Relaxed crystal structures

Ho2CuGe4O12 (P-1), relaxed in r2SCAN+rVV10:
{"group": "P-1", "cell": {"a": 4.902, "b": 7.132, "c": 7.829, "alpha": 66.97, "beta": 87.57, "gamma": 77.79}, "sites": [["Ho", "2i", 0.0482, 0.7677, 0.4538], ["Cu", "1a", 0, 0, 0], ["Ge", "2i", 0.42, 0.3814, 0.7933], ["Ge", "2i", 0.4605, 0.1641, 0.2221], ["O", "2i", 0.226, 0.4226, 0.5972], ["O", "2i", 0.2261, 0.0649, 0.3896], ["O", "2i", 0.2516, 0.0148, 0.7981], ["O", "2i", 0.2471, 0.7694, 0.1919], ["O", "2i", 0.2614, 0.3021, 0.009], ["O", "2i", 0.4029, 0.6577, 0.7163]]}
